Relaxed surfaces of CsO20Ba20 (Cmmm)

Miller indices refer to the conventional cell with roughly a = 5.5 Å, b = 63.2 Å, c = 5.5 Å. A slab's termination, or an adsorbate's site, needn't be the most stable one. Unless it was free, the lattice is the bulk crystal's, which may come from another functional.

A (010) slab (40 Ba, 2 Cs and 40 O atoms), relaxed in r2SCAN+rVV10:
82
Lattice="5.4859 0 0 0 10.9725 0 0 0 47.9065" pbc="T T F"
Cs 0 0 8.343
O 0 0 11.402
Ba 2.743 0 11.523
Ba 0 2.8 11.503
Ba 2.743 5.486 11.481
Ba 0 8.173 11.503
O 2.743 2.751 11.721
O 0 5.486 11.697
O 2.743 8.222 11.721
O 0 2.725 14.146
O 0 8.248 14.146
Ba 0 0 14.199
O 2.743 0 14.165
O 2.743 5.486 14.172
Ba 2.743 2.759 14.269
Ba 0 5.486 14.269
Ba 2.743 8.213 14.269
O 0 0 16.988
Ba 2.743 0 17.012
Ba 0 2.739 17.027
Ba 2.743 5.486 17.043
Ba 0 8.234 17.027
O 2.743 2.746 17.111
O 0 5.486 17.083
O 2.743 8.227 17.111
Ba 0 0 19.786
O 2.743 0 19.767
O 0 2.736 19.76
Ba 2.743 2.741 19.805
Ba 0 5.486 19.799
O 2.743 5.486 19.793
O 0 8.237 19.76
Ba 2.743 8.232 19.805
O 0 0 22.552
Ba 2.743 0 22.567
Ba 0 2.743 22.566
O 2.743 2.745 22.604
O 0 5.486 22.587
Ba 2.743 5.486 22.574
Ba 0 8.23 22.566
O 2.743 8.228 22.604
Ba 0 0 25.332
O 2.743 0 25.319
O 0 2.742 25.302
Ba 2.743 2.743 25.341
Ba 0 5.486 25.34
O 0 8.231 25.302
Ba 2.743 8.229 25.341
O 2.743 5.486 25.355
O 0 0 28.114
Ba 2.743 0 28.107
Ba 0 2.745 28.102
O 2.743 2.75 28.147
O 0 5.486 28.139
Ba 2.743 5.486 28.121
Ba 0 8.227 28.102
O 2.743 8.222 28.147
O 2.743 0 30.824
O 0 2.741 30.795
O 0 8.232 30.795
Ba 0 0 30.863
Ba 2.743 2.748 30.88
Ba 0 5.486 30.895
O 2.743 5.486 30.919
Ba 2.743 8.225 30.88
Ba 2.743 0 33.638
Ba 0 2.727 33.637
Ba 0 8.246 33.637
O 0 0 33.735
O 0 5.486 33.742
Ba 2.743 5.486 33.707
O 2.743 2.761 33.76
O 2.743 8.211 33.76
O 2.743 0 36.21
O 0 2.735 36.185
O 0 8.237 36.185
Ba 0 0 36.426
Ba 2.743 2.687 36.404
Ba 0 5.486 36.383
Ba 2.743 8.286 36.404
O 2.743 5.486 36.505
Cs 2.743 5.486 39.563

A (010) slab (20 Ba, 1 Cs and 20 O atoms), relaxed in r2SCAN+rVV10 with the first 28 atoms held:
41
Lattice="5.4863 0 0 0 5.4859 0 0 0 44.6024" pbc="T T F"
O 0 0 13.705
Ba 2.743 0 13.72
Ba 0 2.743 13.722
O 2.743 2.743 13.826
Ba 0 0 16.484
O 2.743 0 16.457
O 0 2.743 16.479
Ba 2.743 2.743 16.504
O 0 0 19.255
Ba 2.743 0 19.26
Ba 0 2.743 19.267
O 2.743 2.743 19.307
Ba 0 0 22.031
O 2.743 0 21.991
O 0 2.743 22.043
Ba 2.743 2.743 22.038
O 0 0 24.82
Ba 2.743 0 24.795
Ba 0 2.743 24.814
O 2.743 2.743 24.842
O 2.743 0 27.473
Ba 0 0 27.576
O 0 2.743 27.593
Ba 2.743 2.743 27.578
Ba 2.743 0 30.319
O 0 0 30.435
Ba 0 2.743 30.385
O 2.743 2.743 30.443
Ba 2.743 0 8.195
Ba 0 2.743 8.197
O 0 0 8.327
O 2.743 2.743 8.368
O 2.743 0 10.834
O 0 2.743 10.842
Ba 0 0 10.929
Ba 2.743 2.743 10.946
O 2.743 0 32.842
Ba 0 0 33.099
O 0 2.743 33.138
Ba 2.743 2.743 33.101
Cs 0 2.743 36.441

A (001) slab (40 Ba, 2 Cs and 40 O atoms), relaxed in r2SCAN+rVV10 with the first 41 atoms held:
82
Lattice="5.4859 0 0 -2.743 31.5265 0 0 0 24.6094" pbc="T T F"
Cs 0 0 10.933
O 0 3.304 10.933
Ba 2.743 3.315 10.933
Ba 0 6.027 10.933
O 2.743 5.977 10.933
O 0 8.819 10.933
Ba 2.743 8.837 10.933
Ba 0 11.598 10.933
O 2.743 11.593 10.933
O 0 14.369 10.933
Ba 2.743 14.381 10.933
Ba 0 17.146 10.933
O 2.743 17.157 10.933
O 0 19.934 10.933
Ba 2.743 19.929 10.933
Ba 0 22.69 10.933
O 2.743 22.707 10.933
O 0 25.549 10.933
Ba 2.743 25.499 10.933
Ba 0 28.212 10.933
O 2.743 28.222 10.933
Ba 0 3.313 13.676
O 2.743 3.57 13.676
O 0 5.969 13.676
Ba 2.743 6.093 13.676
Ba 0 8.834 13.676
O 2.743 8.94 13.676
O 0 11.571 13.676
Ba 2.743 11.618 13.676
Ba 0 14.374 13.676
O 2.743 14.421 13.676
O 0 17.105 13.676
Ba 2.743 17.152 13.676
Ba 0 19.909 13.676
O 2.743 19.956 13.676
O 0 22.587 13.676
Ba 2.743 22.692 13.676
Ba 0 25.433 13.676
O 2.743 25.558 13.676
O 0 27.957 13.676
Ba 2.743 28.214 13.676
Ba 2.743 6.15 8.194
Ba 0 8.893 8.232
Ba 2.743 11.631 8.213
Ba 0 14.388 8.22
Ba 2.743 17.138 8.22
Ba 0 19.895 8.213
Ba 2.743 22.634 8.232
Ba 0 25.376 8.194
Ba 0 3.483 8.272
O 0 6.021 8.314
O 0 11.581 8.329
O 2.743 14.433 8.335
O 0 17.093 8.335
O 2.743 19.946 8.329
O 2.743 25.506 8.314
Ba 2.743 28.043 8.272
O 2.743 3.695 8.436
O 2.743 8.987 8.353
O 0 22.54 8.353
O 0 27.832 8.436
O 0 3.513 16.207
O 2.743 28.013 16.207
Ba 2.743 3.459 16.271
O 2.743 6.024 16.304
O 0 8.906 16.262
O 2.743 11.595 16.292
O 0 14.398 16.279
O 2.743 17.128 16.279
O 0 19.932 16.292
O 2.743 22.621 16.262
O 0 25.502 16.304
Ba 0 28.068 16.271
Ba 0 6.089 16.424
Ba 2.743 8.89 16.385
Ba 0 11.616 16.394
Ba 2.743 14.391 16.391
Ba 0 17.135 16.391
Ba 2.743 19.91 16.394
Ba 0 22.637 16.385
Ba 2.743 25.437 16.424
Cs 0 0 16.875
